Crystal record: PdHgIn4 (P4/mmm)

This crystal was modelled from PdZnIn4 (P4/mmm; itself a constructed crystal) by replacing Zn by Hg.

Method
We optimised the atoms and lattice with plane-wave PBEsol in VASP, keeping the symmetry. We then ran the hybrid HSE12 (VASP) on the result. For comparison we relaxed it with the machine-learned potential PET-OMat-S and r2SCAN (VASP).

Computing times, on virtual CPUs of a shared Intel Xeon server
Method | k-points | One run
PBEsol (VASP) | 9×9×6 | 2.8 min on 1 CPU
r2SCAN (VASP) | 9×9×6 | 2.3 min on 6 CPUs
HSE06 (VASP) | 8×8×6 | 32 min on 16 CPUs
HSE12 (VASP) | 8×8×6 | 25 min on 16 CPUs
PET-OMat-S | n/a | under 1 s on 1 CPU
One run is the wall time to compute the 6-atom cell from scratch, at fixed geometry with those k-points, plus any analysis of its bands, orbitals and charges, which differs between methods. HSE06 (VASP) takes its exact exchange from every second k-point along each axis. HSE12 (VASP) takes its exact exchange from every second k-point along each axis.

HSE12 tends to make a metal's bands too wide and its moments too large, so a GGA is often nearer to measurement. HSE12 is a refit of the screened hybrid HSE06, with more exact exchange. The density of states is a broadened average over interpolated bands, and can be 20% or more from the value at the Fermi level itself.

Structure
The crystal is tetragonal, P4/mmm (No. 123), with a = 4.583 Å, c = 6.801 Å. Its sites are Hg 1d (1/2, 1/2, 1/2); Pd 1a (0, 0, 0); In 4i (0, 1/2, 0.229).

Stability
At 0 K, PBEsol finds no imaginary vibration at the zone centre, though PET-OMat-S finds a vibration that is very soft or unstable.

Properties
Property | PBEsol | PET-OMat-S | r2SCAN | HSE12
Formation energy (eV/atom) | −0.214 | −0.207 | −0.248 | n/a
Volume per atom (Å³) | 23.81 | 25.88 | 24.30 | n/a
Bulk modulus (GPa) | 60 | 43 | 58 | n/a
Density of states at E_F (states/eV per atom) | 0.35 | n/a | 0.34 | 0.28
Shear modulus (GPa) | 21 | 13 | 21 | n/a
Debye temperature from elasticity (K) | 180 | 143 | 178 | n/a
Highest phonon at Γ (cm⁻¹) | 161 | 143 | 158 | n/a

It has no band gap in PBEsol. It has none in HSE06 or HSE12 either.